Relaxed structures from a DFT study of SiCl4 adsorbed on Si-terminated NbSi2(10-12)

They can include metastable forms and reference structures, such as a clean host or a free molecule. Learned potentials proposed many of the starting structures, and made any amorphous part.

A slab (Cl4Nb27Si61), relaxed in rev-vdW-DF2 with the first 45 atoms held:
92
Lattice="14.3393 0 0 -4.658 10.7008 0 0 0 27.5" pbc="T T F"
Si 10.837 1.617 6
Si 6.56 2.243 6.037
Si -0.275 5.184 6
Si 9.787 5.81 6.037
Si 2.952 8.751 6
Si -1.325 9.377 6.037
Si 13.782 0.504 6.487
Si 2.67 4.071 6.487
Si 5.897 7.638 6.487
Nb 8.364 0.541 6.881
Si 4.105 1.081 6.863
Nb 11.592 4.108 6.881
Si 7.332 4.648 6.863
Nb 0.479 7.674 6.881
Si 10.559 8.215 6.863
Nb 0.284 2.986 7.313
Nb 3.511 6.553 7.313
Nb 6.738 10.12 7.313
Nb 1.702 0.082 7.744
Nb 4.929 3.648 7.744
Nb 8.156 7.215 7.744
Si 9.119 3.031 7.763
Si -1.993 6.598 7.763
Si 1.234 10.165 7.763
Si 12.238 1.901 8.138
Si 1.126 5.468 8.138
Si 4.353 9.035 8.138
Si 6.803 2.023 8.588
Si 2.526 2.649 8.626
Si 10.03 5.59 8.588
Si 5.753 6.216 8.626
Si -1.082 9.157 8.588
Si 8.981 9.783 8.626
Si 9.748 0.911 9.076
Si -1.364 4.478 9.076
Si 1.863 8.045 9.076
Nb 4.331 0.947 9.47
Si 0.071 1.487 9.451
Nb 7.558 4.514 9.47
Si 3.298 5.054 9.451
Nb 10.785 8.081 9.47
Si 6.525 8.621 9.451
Nb 10.589 3.393 9.901
Nb -0.523 6.96 9.901
Nb 2.704 10.526 9.901
Nb 12.006 0.493 10.31
Si 5.085 3.424 10.323
Nb 0.894 4.061 10.307
Si 8.312 6.992 10.323
Nb 4.121 7.628 10.31
Si -2.8 10.558 10.323
Si 8.221 2.304 10.712
Si 11.448 5.871 10.712
Si 0.336 9.437 10.712
Si 12.835 3.069 11.18
Si 1.723 6.634 11.176
Si 4.95 10.204 11.182
Si 2.724 2.432 11.258
Si 5.953 5.998 11.256
Si 9.18 9.565 11.258
Si 5.709 1.325 11.709
Si 8.935 4.893 11.71
Si -2.178 8.46 11.711
Nb 0.31 1.384 12.033
Nb 3.537 4.951 12.034
Nb 6.764 8.518 12.036
Si 10.463 1.902 12.217
Si -0.651 5.469 12.218
Si 2.577 9.037 12.216
Nb 3.358 0.203 12.409
Nb 6.584 3.771 12.409
Nb 9.811 7.338 12.41
Si 12.268 0.23 12.947
Nb 7.966 0.887 12.867
Si 1.151 3.801 12.938
Nb 11.194 4.454 12.866
Si 4.381 7.362 12.947
Nb 0.082 8.022 12.866
Si 4.207 2.636 13.208
Si 7.429 6.204 13.209
Si -3.681 9.773 13.21
Si 12.821 2.609 13.575
Si 8.92 3.297 13.607
Si 1.716 6.186 13.571
Si -2.193 6.866 13.608
Si 4.927 9.737 13.578
Si 1.033 10.432 13.608
Cl 1.379 1.799 16.397
Cl 3.199 4.574 16.595
Cl -0.122 4.756 16.665
Si 1.494 3.652 17.235
Cl 1.531 3.489 19.262

A slab (Cl4Nb27Si61), relaxed in rev-vdW-DF2 with the first 45 atoms held:
92
Lattice="14.3393 0 0 -4.658 10.7008 0 0 0 27.5" pbc="T T F"
Si 10.837 1.617 6
Si 6.56 2.243 6.037
Si -0.275 5.184 6
Si 9.787 5.81 6.037
Si 2.952 8.751 6
Si -1.325 9.377 6.037
Si 13.782 0.504 6.487
Si 2.67 4.071 6.487
Si 5.897 7.638 6.487
Nb 8.364 0.541 6.881
Si 4.105 1.081 6.863
Nb 11.592 4.108 6.881
Si 7.332 4.648 6.863
Nb 0.479 7.674 6.881
Si 10.559 8.215 6.863
Nb 0.284 2.986 7.313
Nb 3.511 6.553 7.313
Nb 6.738 10.12 7.313
Nb 1.702 0.082 7.744
Nb 4.929 3.648 7.744
Nb 8.156 7.215 7.744
Si 9.119 3.031 7.763
Si -1.993 6.598 7.763
Si 1.234 10.165 7.763
Si 12.238 1.901 8.138
Si 1.126 5.468 8.138
Si 4.353 9.035 8.138
Si 6.803 2.023 8.588
Si 2.526 2.649 8.626
Si 10.03 5.59 8.588
Si 5.753 6.216 8.626
Si -1.082 9.157 8.588
Si 8.981 9.783 8.626
Si 9.748 0.911 9.076
Si -1.364 4.478 9.076
Si 1.863 8.045 9.076
Nb 4.331 0.947 9.47
Si 0.071 1.487 9.451
Nb 7.558 4.514 9.47
Si 3.298 5.054 9.451
Nb 10.785 8.081 9.47
Si 6.525 8.621 9.451
Nb 10.589 3.393 9.901
Nb -0.523 6.96 9.901
Nb 2.704 10.526 9.901
Nb 12.006 0.494 10.31
Si 5.084 3.424 10.323
Nb 0.894 4.06 10.31
Si 8.312 6.991 10.323
Nb 4.121 7.628 10.307
Si -2.8 10.559 10.323
Si 8.221 2.303 10.712
Si 11.448 5.871 10.712
Si 0.336 9.438 10.712
Si 12.835 3.07 11.182
Si 1.723 6.636 11.18
Si 4.95 10.2 11.176
Si 2.726 2.431 11.258
Si 5.951 5.998 11.259
Si 9.18 9.565 11.256
Si 5.707 1.326 11.711
Si 8.937 4.891 11.708
Si -2.177 8.46 11.71
Nb 0.31 1.384 12.036
Nb 3.536 4.951 12.033
Nb 6.764 8.518 12.035
Si 10.462 1.903 12.217
Si -0.65 5.469 12.216
Si 2.576 9.036 12.217
Nb 3.357 0.204 12.41
Nb 6.586 3.77 12.408
Nb 9.812 7.337 12.409
Si 12.266 0.228 12.947
Nb 7.967 0.888 12.866
Si 1.156 3.796 12.946
Nb 11.193 4.454 12.867
Si 4.378 7.369 12.938
Nb 0.082 8.021 12.866
Si 4.205 2.64 13.21
Si 7.437 6.203 13.206
Si -3.683 9.771 13.208
Si 12.813 2.604 13.578
Si 8.918 3.299 13.608
Si 1.709 6.176 13.575
Si -2.192 6.864 13.607
Si 4.945 9.755 13.571
Si 1.034 10.432 13.609
Cl 4.934 5.429 16.355
Cl 6.444 8.379 16.615
Cl 3.122 8.198 16.667
Si 4.846 7.267 17.228
Cl 4.891 7.07 19.251

A slab (Cl4Nb27Si61), relaxed in rev-vdW-DF2 with the first 45 atoms held:
92
Lattice="14.3393 0 0 -4.658 10.7008 0 0 0 27.5" pbc="T T F"
Si 10.837 1.617 6
Si 6.56 2.243 6.037
Si -0.275 5.184 6
Si 9.787 5.81 6.037
Si 2.952 8.751 6
Si -1.325 9.377 6.037
Si 13.782 0.504 6.487
Si 2.67 4.071 6.487
Si 5.897 7.638 6.487
Nb 8.364 0.541 6.881
Si 4.105 1.081 6.863
Nb 11.592 4.108 6.881
Si 7.332 4.648 6.863
Nb 0.479 7.674 6.881
Si 10.559 8.215 6.863
Nb 0.284 2.986 7.313
Nb 3.511 6.553 7.313
Nb 6.738 10.12 7.313
Nb 1.702 0.082 7.744
Nb 4.929 3.648 7.744
Nb 8.156 7.215 7.744
Si 9.119 3.031 7.763
Si -1.993 6.598 7.763
Si 1.234 10.165 7.763
Si 12.238 1.901 8.138
Si 1.126 5.468 8.138
Si 4.353 9.035 8.138
Si 6.803 2.023 8.588
Si 2.526 2.649 8.626
Si 10.03 5.59 8.588
Si 5.753 6.216 8.626
Si -1.082 9.157 8.588
Si 8.981 9.783 8.626
Si 9.748 0.911 9.076
Si -1.364 4.478 9.076
Si 1.863 8.045 9.076
Nb 4.331 0.947 9.47
Si 0.071 1.487 9.451
Nb 7.558 4.514 9.47
Si 3.298 5.054 9.451
Nb 10.785 8.081 9.47
Si 6.525 8.621 9.451
Nb 10.589 3.393 9.901
Nb -0.523 6.96 9.901
Nb 2.704 10.526 9.901
Nb 12.006 0.494 10.307
Si 5.085 3.425 10.323
Nb 0.894 4.061 10.31
Si 8.312 6.991 10.323
Nb 4.121 7.627 10.31
Si -2.8 10.558 10.323
Si 8.221 2.304 10.712
Si 11.448 5.87 10.712
Si 0.336 9.438 10.712
Si 12.835 3.067 11.177
Si 1.723 6.637 11.182
Si 4.95 10.203 11.18
Si 2.726 2.431 11.256
Si 5.953 5.998 11.257
Si 9.179 9.565 11.258
Si 5.708 1.326 11.71
Si 8.935 4.893 11.711
Si -2.177 8.459 11.709
Nb 0.31 1.384 12.034
Nb 3.537 4.951 12.036
Nb 6.764 8.518 12.033
Si 10.461 1.901 12.217
Si -0.651 5.47 12.216
Si 2.578 9.036 12.216
Nb 3.357 0.204 12.41
Nb 6.584 3.771 12.41
Nb 9.812 7.337 12.409
Si 12.264 0.233 12.939
Nb 7.967 0.887 12.866
Si 1.154 3.795 12.947
Nb 11.194 4.455 12.867
Si 4.383 7.362 12.947
Nb 0.081 8.021 12.867
Si 4.202 2.637 13.208
Si 7.431 6.205 13.209
Si -3.679 9.77 13.208
Si 12.826 2.616 13.572
Si 8.919 3.298 13.608
Si 1.7 6.17 13.578
Si -2.194 6.865 13.608
Si 4.934 9.741 13.575
Si 1.035 10.431 13.607
Cl 7.687 8.871 16.407
Cl -0.08 0.881 16.602
Cl 10.947 1.179 16.662
Si 12.522 0.022 17.239
Cl 7.89 10.562 19.266

A slab (Cl4Nb27Si61), relaxed in rev-vdW-DF2 with the first 45 atoms held:
92
Lattice="14.3393 0 0 -4.658 10.7008 0 0 0 27.5" pbc="T T F"
Si 10.837 1.617 6
Si 6.56 2.243 6.037
Si -0.275 5.184 6
Si 9.787 5.81 6.037
Si 2.952 8.751 6
Si -1.325 9.377 6.037
Si 13.782 0.504 6.487
Si 2.67 4.071 6.487
Si 5.897 7.638 6.487
Nb 8.364 0.541 6.881
Si 4.105 1.081 6.863
Nb 11.592 4.108 6.881
Si 7.332 4.648 6.863
Nb 0.479 7.674 6.881
Si 10.559 8.215 6.863
Nb 0.284 2.986 7.313
Nb 3.511 6.553 7.313
Nb 6.738 10.12 7.313
Nb 1.702 0.082 7.744
Nb 4.929 3.648 7.744
Nb 8.156 7.215 7.744
Si 9.119 3.031 7.763
Si -1.993 6.598 7.763
Si 1.234 10.165 7.763
Si 12.238 1.901 8.138
Si 1.126 5.468 8.138
Si 4.353 9.035 8.138
Si 6.803 2.023 8.588
Si 2.526 2.649 8.626
Si 10.03 5.59 8.588
Si 5.753 6.216 8.626
Si -1.082 9.157 8.588
Si 8.981 9.783 8.626
Si 9.748 0.911 9.076
Si -1.364 4.478 9.076
Si 1.863 8.045 9.076
Nb 4.331 0.947 9.47
Si 0.071 1.487 9.451
Nb 7.558 4.514 9.47
Si 3.298 5.054 9.451
Nb 10.785 8.081 9.47
Si 6.525 8.621 9.451
Nb 10.589 3.393 9.901
Nb -0.523 6.96 9.901
Nb 2.704 10.526 9.901
Nb 12.006 0.494 10.307
Si 5.085 3.425 10.323
Nb 0.894 4.061 10.31
Si 8.312 6.991 10.323
Nb 4.121 7.627 10.31
Si -2.8 10.558 10.323
Si 8.221 2.304 10.712
Si 11.448 5.87 10.712
Si 0.336 9.438 10.712
Si 12.835 3.067 11.177
Si 1.723 6.637 11.182
Si 4.95 10.203 11.179
Si 2.726 2.431 11.256
Si 5.953 5.998 11.257
Si 9.179 9.565 11.258
Si 5.708 1.326 11.71
Si 8.935 4.893 11.711
Si -2.177 8.459 11.71
Nb 0.31 1.384 12.034
Nb 3.537 4.951 12.036
Nb 6.764 8.518 12.033
Si 10.461 1.901 12.217
Si -0.651 5.47 12.216
Si 2.577 9.036 12.216
Nb 3.357 0.204 12.41
Nb 6.584 3.771 12.41
Nb 9.812 7.337 12.409
Si 12.264 0.234 12.939
Nb 7.967 0.887 12.866
Si 1.154 3.795 12.947
Nb 11.194 4.455 12.866
Si 4.383 7.362 12.947
Nb 0.081 8.021 12.867
Si 4.202 2.637 13.208
Si 7.43 6.206 13.209
Si -3.68 9.77 13.208
Si 12.826 2.616 13.572
Si 8.919 3.298 13.608
Si 1.7 6.17 13.578
Si -2.194 6.865 13.608
Si 4.933 9.741 13.574
Si 1.035 10.431 13.607
Cl 7.707 8.878 16.399
Cl -0.113 0.922 16.614
Cl 10.91 1.159 16.653
Si 12.5 0.029 17.238
Cl 7.856 10.564 19.264

A slab (Cl4Nb27Si61), relaxed in rev-vdW-DF2 with the first 45 atoms held:
92
Lattice="14.3393 0 0 -4.658 10.7008 0 0 0 27.5" pbc="T T F"
Si 10.837 1.617 6
Si 6.56 2.243 6.037
Si -0.275 5.184 6
Si 9.787 5.81 6.037
Si 2.952 8.751 6
Si -1.325 9.377 6.037
Si 13.782 0.504 6.487
Si 2.67 4.071 6.487
Si 5.897 7.638 6.487
Nb 8.364 0.541 6.881
Si 4.105 1.081 6.863
Nb 11.592 4.108 6.881
Si 7.332 4.648 6.863
Nb 0.479 7.674 6.881
Si 10.559 8.215 6.863
Nb 0.284 2.986 7.313
Nb 3.511 6.553 7.313
Nb 6.738 10.12 7.313
Nb 1.702 0.082 7.744
Nb 4.929 3.648 7.744
Nb 8.156 7.215 7.744
Si 9.119 3.031 7.763
Si -1.993 6.598 7.763
Si 1.234 10.165 7.763
Si 12.238 1.901 8.138
Si 1.126 5.468 8.138
Si 4.353 9.035 8.138
Si 6.803 2.023 8.588
Si 2.526 2.649 8.626
Si 10.03 5.59 8.588
Si 5.753 6.216 8.626
Si -1.082 9.157 8.588
Si 8.981 9.783 8.626
Si 9.748 0.911 9.076
Si -1.364 4.478 9.076
Si 1.863 8.045 9.076
Nb 4.331 0.947 9.47
Si 0.071 1.487 9.451
Nb 7.558 4.514 9.47
Si 3.298 5.054 9.451
Nb 10.785 8.081 9.47
Si 6.525 8.621 9.451
Nb 10.589 3.393 9.901
Nb -0.523 6.96 9.901
Nb 2.704 10.526 9.901
Nb 12.006 0.494 10.31
Si 5.085 3.424 10.323
Nb 0.894 4.06 10.31
Si 8.312 6.991 10.323
Nb 4.121 7.628 10.307
Si -2.8 10.559 10.323
Si 8.221 2.303 10.712
Si 11.448 5.871 10.712
Si 0.336 9.438 10.712
Si 12.836 3.07 11.182
Si 1.723 6.636 11.18
Si 4.95 10.201 11.176
Si 2.726 2.431 11.258
Si 5.951 5.998 11.258
Si 9.18 9.565 11.256
Si 5.707 1.326 11.711
Si 8.936 4.892 11.709
Si -2.177 8.46 11.71
Nb 0.31 1.384 12.036
Nb 3.537 4.951 12.033
Nb 6.764 8.518 12.034
Si 10.462 1.903 12.216
Si -0.649 5.469 12.217
Si 2.576 9.036 12.218
Nb 3.357 0.204 12.41
Nb 6.585 3.77 12.408
Nb 9.811 7.337 12.409
Si 12.266 0.228 12.947
Nb 7.967 0.888 12.866
Si 1.156 3.797 12.947
Nb 11.193 4.454 12.867
Si 4.378 7.369 12.938
Nb 0.082 8.021 12.867
Si 4.204 2.639 13.21
Si 7.435 6.203 13.207
Si -3.683 9.771 13.209
Si 12.813 2.603 13.578
Si 8.918 3.299 13.608
Si 1.711 6.178 13.576
Si -2.192 6.865 13.607
Si 4.945 9.755 13.571
Si 1.034 10.433 13.609
Cl 4.749 5.425 16.385
Cl 6.46 8.267 16.599
Cl 3.134 8.318 16.67
Si 4.792 7.277 17.234
Cl 4.837 7.106 19.259
